Relaxed surfaces of HfTeO5 (C2/c)

Miller indices refer to the conventional cell with roughly a = 8.6 Å, b = 6.2 Å, c = 7.4 Å, beta = 115.5°. A slab's termination, or an adsorbate's site, needn't be the most stable one. Unless it was free, the lattice is the bulk crystal's, which may come from another functional.

A (11-2) slab (8 Hf, 40 O and 8 Te atoms), relaxed in r2SCAN:
56
Lattice="5.2642 0 0 -0.6952 10.5161 0 0 0 26.9662" pbc="T T F"
O 1.078 1.195 7.454
O 3.533 9.314 7.629
O 0.867 4.039 8.22
O 3.492 4.006 8.391
O 3.716 6.645 8.372
Te 0.056 0.051 8.528
O 3.833 1.237 8.618
O 0.781 9.262 8.647
Hf 2.259 2.394 8.714
Te 4.84 5.218 8.772
Hf 2.36 8.169 8.949
O 0.907 6.482 9.454
O 0.945 1.055 9.965
O 3.656 9.486 10.023
O 4.682 4.982 10.677
O 2.565 2.752 10.754
O 2.059 7.951 11.11
O 2.249 5.122 11.788
Hf 0.717 6.397 11.753
O 4.558 7.766 11.848
O 5.007 2.654 11.946
Te 3.62 3.88 11.926
Te 3.341 9.185 11.885
O 2.75 0.009 11.972
Hf 1.31 1.393 12.012
O -0.656 10.361 12.65
O 4.588 4.988 13.139
O 2.596 2.824 13.182
O 1.077 6.677 13.827
O 3.069 8.841 13.784
O 1.057 1.304 14.317
O 3.61 1.139 14.994
Te 2.045 7.785 15.04
O 0.658 9.01 15.02
Hf 4.355 10.272 14.954
Te 2.324 2.48 15.081
O 1.107 3.899 15.118
Hf -0.316 5.268 15.213
O 3.416 6.543 15.178
O 3.606 3.714 15.857
O 3.1 8.913 16.212
O 0.983 6.683 16.29
O 2.009 2.179 16.944
O 0.151 0.093 17.001
O 4.759 5.183 17.512
Hf 3.305 3.496 18.018
Te 0.825 6.447 18.194
O 4.884 2.403 18.32
Hf 3.406 9.271 18.253
O 1.833 10.428 18.348
Te 1.04 1.098 18.438
O 1.949 5.02 18.594
O 2.173 7.659 18.575
O -0.466 7.625 18.747
O 2.133 2.351 19.338
O -0.677 10.47 19.512

A (001) slab (8 Hf, 40 O and 8 Te atoms), relaxed in r2SCAN:
56
Lattice="5.2642 0 0 -2.022 10.0168 0 0 0 28.2568" pbc="T T F"
Te 1.358 0.788 7.48
O -0.057 2.755 7.503
O 0.813 3.959 7.545
O 0.681 9.62 7.974
O 3.238 9.757 8.084
O 3.087 6.981 9.102
O 1.466 1.738 9.237
Hf 1.929 8.71 9.308
Hf 0.256 3.55 9.4
O 3.807 2.739 9.885
O 0.34 7.748 9.968
O -0.095 5.245 10.509
O 3.618 0.226 10.684
Te -1.148 6.861 10.663
Te 2.549 1.793 10.863
O 1.586 3.444 11.08
O 3.258 8.521 11.122
O 2.78 5.934 11.603
O 1.181 0.939 11.746
O -0.096 6.806 12.413
O 3.621 1.869 12.466
Hf 1.236 5.069 12.482
Hf 2.835 10.014 12.538
O -0.177 3.918 13.308
O 1.394 8.894 13.328
O 2.543 4.196 13.947
O -1.133 9.16 13.934
Te 0.14 7.745 14.09
Te 3.858 2.821 14.166
O -0.134 1.406 14.323
O 1.455 6.37 14.31
O 2.604 1.673 14.929
O -1.089 6.648 14.949
Hf 1.163 0.552 15.718
O 4.094 3.76 15.844
Hf 2.761 5.497 15.774
O 0.377 8.698 15.79
O 2.817 9.627 16.511
O 1.218 4.632 16.654
O 0.74 2.045 17.135
O 2.412 7.122 17.176
Te 1.449 8.774 17.394
O 2.402 0.323 17.572
Te -0.118 3.706 17.593
O 4.093 5.321 17.748
O 3.657 2.818 18.289
O 0.19 7.827 18.372
Hf 2.069 1.857 18.949
Hf 3.742 7.016 18.856
O 2.531 8.828 19.02
O 0.911 3.586 19.155
O 0.76 0.81 20.172
O 3.316 0.946 20.283
O 3.185 6.607 20.712
O -1.21 7.812 20.753
Te 2.64 9.778 20.777

A (10-2) slab (12 Hf, 60 O and 12 Te atoms), relaxed in r2SCAN:
84
Lattice="6.1932 0 0 0 15.3804 0 0 0 24.7614" pbc="T T F"
O 6.116 1.899 7.412
O 6.169 5.791 7.43
O 0.077 9.589 7.412
O 0.024 13.482 7.43
O 1.978 7.654 7.556
O 4.215 15.344 7.556
Te 6.041 0.004 7.842
O 3.793 3.855 7.76
Te 0.152 7.694 7.842
O 2.401 11.546 7.76
Hf 5.797 3.856 8.024
Hf 0.396 11.546 8.024
O 1.634 0.04 8.274
O 4.56 7.731 8.274
O 1.169 3.748 9.353
O 5.024 11.438 9.353
Te 3.089 3.842 9.515
Te 3.104 11.532 9.515
O 3.23 1.993 9.645
O 2.941 5.69 9.601
Hf 2.969 7.686 9.566
O 2.964 9.683 9.645
O 3.252 13.381 9.601
Hf 3.224 15.376 9.566
O 0.712 7.683 9.659
O 5.481 15.373 9.659
O 5.001 3.952 9.947
O 1.192 11.642 9.947
O 4.351 7.587 11.21
O 1.842 15.277 11.21
O 0.119 1.849 11.405
O 2.503 3.82 11.421
O 6.074 9.539 11.405
O 3.69 11.51 11.421
Hf 0.297 3.839 11.523
O 0.179 5.831 11.498
Te 0.052 7.688 11.509
Hf 5.896 11.529 11.523
O 6.015 13.521 11.498
Te 6.142 15.378 11.509
O 4.26 0.092 11.757
O 1.934 7.782 11.757
O 5.03 3.735 13.004
O 1.163 11.425 13.004
Hf 3.394 7.679 13.239
Hf 2.799 15.369 13.239
O 0.593 0.007 13.341
Te 3.148 3.829 13.253
O 3.275 5.686 13.264
O 5.6 7.697 13.341
Te 3.045 11.519 13.253
O 2.918 13.377 13.264
O 2.978 1.978 13.356
O 3.216 9.668 13.356
O 1.254 3.93 13.552
O 4.939 11.62 13.552
O 1.904 7.565 14.814
O 4.289 15.256 14.814
O 6.06 1.834 15.117
O 3.809 3.835 15.102
O 0.133 9.524 15.117
O 2.384 11.525 15.102
Hf 6.065 3.831 15.195
O 6.038 5.827 15.16
Te 6.185 7.675 15.246
Hf 0.128 11.521 15.195
O 0.156 13.517 15.16
Te 0.008 15.365 15.246
O 1.927 0.079 15.408
O 4.266 7.769 15.408
O 1.463 3.787 16.488
O 4.73 11.477 16.488
Hf 2.701 7.661 16.738
Hf 3.493 15.351 16.738
Te 3.248 3.823 16.919
Te 2.945 11.513 16.919
O 0.696 7.662 17.001
O 5.497 15.352 17.001
O 5.075 3.863 17.205
O 1.118 11.553 17.205
O 3.173 1.928 17.349
O 3.072 5.726 17.331
O 3.02 9.618 17.349
O 3.121 13.416 17.331

A (110) slab (12 Hf, 60 O and 12 Te atoms), relaxed in r2SCAN with the first 38 atoms held:
84
Lattice="5.2642 0 0 -0.1703 13.7649 0 0 0 29.4705" pbc="T T F"
O 3.63 4.847 11.847
O 0.913 11.729 11.847
O 2.016 0.905 11.964
O 4.563 7.787 11.964
O 4.55 0.236 12.101
O 1.833 7.119 12.101
O 0.727 3.615 12.324
O 3.274 10.498 12.324
O 3.551 2.607 12.869
O 0.834 9.489 12.869
Te 3.296 0.745 13.374
Te 4.569 4.186 13.374
Te 0.578 7.627 13.374
Te 1.852 11.068 13.374
O 0.323 5.765 13.879
O 2.87 12.648 13.879
O 3.146 4.757 14.425
O 0.429 11.639 14.425
O 2.041 1.253 14.647
O 4.588 8.136 14.647
O 4.575 0.585 14.784
O 1.858 7.467 14.784
O 0.244 3.525 14.902
O 2.791 10.408 14.902
Hf 1.631 5.282 15.611
Hf 4.177 12.164 15.611
Hf 0.622 1.742 15.962
Hf 3.169 8.625 15.962
O 2.009 3.499 16.67
O 4.556 10.381 16.67
O 2.942 6.439 16.788
O 0.224 13.322 16.788
O 0.212 5.771 16.925
O 2.759 12.653 16.925
O 4.371 2.267 17.147
O 1.653 9.15 17.147
O 1.93 1.258 17.693
O 4.477 8.141 17.693
O 1.253 6.279 6.999
O 0.437 3.863 7.979
O 2.903 10.658 7.985
Te 2.155 8.955 8.545
Te 3.438 12.441 8.527
Te 4.931 2.148 8.596
Te 0.856 5.598 8.604
O 4.467 6.044 9.274
O 1.829 12.915 9.316
O 4.532 0.32 9.392
O 1.706 7.143 9.459
O 0.913 9.687 9.703
O 3.741 2.871 9.793
O 1.064 1.911 9.884
O 3.5 8.75 9.918
O 1.872 4.85 10.046
O 4.385 11.749 10.041
Hf 3.214 6.629 10.799
Hf 0.512 13.505 10.789
Hf 2.242 3.097 11.144
Hf 4.763 9.97 11.115
Te 2.941 2.864 18.204
Te 4.235 6.245 18.2
Te 0.162 9.745 18.201
Te 1.596 13.155 18.224
O 3.774 4.48 18.704
O 1.139 11.335 18.707
O 1.444 3.136 19.331
O 3.998 10.33 19.347
O 0.529 0.124 19.477
O 3.007 6.838 19.503
O 0.217 6.324 19.576
O 2.875 13.01 19.61
O 0.977 9.003 19.724
O 3.717 2.105 19.763
Hf 0.234 1.988 20.456
Hf 1.604 7.294 20.658
Hf 2.364 10.44 20.707
Hf 4.563 12.737 20.965
O 0.805 11.543 21.363
O 1.374 4.534 21.602
O 2.421 8.742 21.701
O 5.065 0.684 21.854
O 0.413 3.671 21.912
O 3.389 11.539 21.977
O 1.187 5.722 22.165
